Relaxed crystal structures

Dy3CoGaS7 (P63), relaxed in r2SCAN:
{"group": "P6_3", "cell": {"a": 9.58, "c": 6.138}, "sites": [["Dy", "6c", 0.1562, 0.377, 0], ["Co", "2a", 0, 0, 0.1795], ["Ga", "2b", "1/3", "2/3", 0.5736], ["S", "2b", "1/3", "2/3", 0.2082], ["S", "6c", 0.0881, 0.5672, 0.7314], ["S", "6c", 0.1035, 0.2369, 0.4087]]}

DyCoO3 (Pnma), relaxed in r2SCAN:
{"group": "Pbnm", "cell": {"a": 5.114, "b": 5.413, "c": 7.348}, "sites": [["Dy", "4c", 0.9806, 0.0711, 0.25], ["Co", "4b", 0.5, 0, 0], ["O", "4c", 0.0972, 0.4747, 0.25], ["O", "8d", 0.694, 0.3003, 0.0489]]}

Dy2CoTiO6 (P21/c), relaxed in r2SCAN:
{"group": "P2_1/n", "cell": {"a": 5.263, "b": 5.622, "c": 7.604, "beta": 89.1}, "sites": [["Dy", "4e", 0.9782, 0.073, 0.2477], ["Co", "2c", 0, 0.5, 0], ["Ti", "2b", 0.5, 0, 0], ["O", "4e", 0.1173, 0.4567, 0.2569], ["O", "4e", 0.68, 0.294, 0.0631], ["O", "4e", 0.6978, 0.3135, 0.4451]]}

Dy2CoMnO6 (P21/m), relaxed in r2SCAN:
{"group": "P2_1/m", "cell": {"a": 5.618, "b": 7.378, "c": 5.228, "beta": 89.99}, "sites": [["Dy", "2e", 0.0836, 0.25, 0.9799], ["Dy", "2e", 0.5705, 0.25, 0.5193], ["Co", "2b", 0.5, 0, 0], ["Mn", "2c", 0, 0, 0.5], ["O", "2e", 0.467, 0.25, 0.1092], ["O", "2e", 0.964, 0.25, 0.3922], ["O", "4f", 0.2902, 0.0534, 0.676], ["O", "4f", 0.8192, 0.0527, 0.7973]]}

Dy2CoTcO6 (P21/c), relaxed in r2SCAN:
{"group": "P2_1/c", "cell": {"a": 7.927, "b": 5.184, "c": 5.543, "beta": 88.72}, "sites": [["Dy", "4e", 0.22, 0.9734, 0.0757], ["Co", "2c", 0, 0.5, 0], ["Tc", "2d", 0.5, 0.5, 0], ["O", "4e", 0.266, 0.127, 0.4559], ["O", "4e", 0.0436, 0.6867, 0.3046], ["O", "4e", 0.4182, 0.7016, 0.2938]]}

Dy2CoTcO6 (P21/m), relaxed in r2SCAN:
{"group": "P2_1/m", "cell": {"a": 5.755, "b": 7.565, "c": 5.273, "beta": 90.51}, "sites": [["Dy", "2e", 0.0934, 0.25, 0.9785], ["Dy", "2e", 0.5698, 0.25, 0.5239], ["Co", "2b", 0.5, 0, 0], ["Tc", "2c", 0, 0, 0.5], ["O", "2e", 0.4596, 0.25, 0.1237], ["O", "2e", 0.9523, 0.25, 0.3772], ["O", "4f", 0.3008, 0.0616, 0.675], ["O", "4f", 0.8198, 0.0598, 0.8115]]}

Dy2CoRuO6 (P21/c), relaxed in r2SCAN:
{"group": "P2_1/n", "cell": {"a": 5.222, "b": 5.761, "c": 7.496, "beta": 89.85}, "sites": [["Dy", "4e", 0.9701, 0.0812, 0.2484], ["Co", "2c", 0, 0.5, 0], ["Ru", "2b", 0.5, 0, 0], ["O", "4e", 0.1226, 0.4562, 0.2562], ["O", "4e", 0.6793, 0.3065, 0.0592], ["O", "4e", 0.6842, 0.3093, 0.4426]]}

Dy2CoIrO6 (P21/c), relaxed in r2SCAN:
{"group": "P2_1/n", "cell": {"a": 5.158, "b": 5.643, "c": 7.464, "beta": 90.92}, "sites": [["Dy", "4e", 0.9723, 0.0818, 0.2494], ["Co", "2c", 0, 0.5, 0], ["Ir", "2b", 0.5, 0, 0], ["O", "4e", 0.121, 0.4585, 0.2419], ["O", "4e", 0.6896, 0.3161, 0.0542], ["O", "4e", 0.6736, 0.2963, 0.4409]]}

Dy2CoTcO6 (P21/c), relaxed in HSE06:
{"group": "P2_1/c", "cell": {"a": 7.842, "b": 5.266, "c": 5.621, "beta": 88.79}, "sites": [["Dy", "4e", 0.2202, 0.9747, 0.0765], ["Co", "2c", 0, 0.5, 0], ["Tc", "2d", 0.5, 0.5, 0], ["O", "4e", 0.2658, 0.1269, 0.4544], ["O", "4e", 0.0479, 0.6824, 0.3097], ["O", "4e", 0.4204, 0.7033, 0.2932]]}

Dy2CoCrO6 (P21/c), relaxed in r2SCAN:
{"group": "P2_1/c", "cell": {"a": 7.437, "b": 5.178, "c": 5.483, "beta": 89.41}, "sites": [["Dy", "4e", 0.2461, 0.9813, 0.0702], ["Co", "2c", 0, 0.5, 0], ["Cr", "2d", 0.5, 0.5, 0], ["O", "4e", 0.2456, 0.1015, 0.4697], ["O", "4e", 0.0518, 0.6951, 0.2994], ["O", "4e", 0.4487, 0.6922, 0.303]]}

Dy2CoCrO6 (P21/c), relaxed in BEEF-vdW:
{"group": "P2_1/c", "cell": {"a": 7.528, "b": 5.235, "c": 5.556, "beta": 89.3}, "sites": [["Dy", "4e", 0.2454, 0.9812, 0.0717], ["Co", "2c", 0, 0.5, 0], ["Cr", "2d", 0.5, 0.5, 0], ["O", "4e", 0.2471, 0.105, 0.4672], ["O", "4e", 0.0531, 0.6923, 0.3012], ["O", "4e", 0.4474, 0.6918, 0.3033]]}
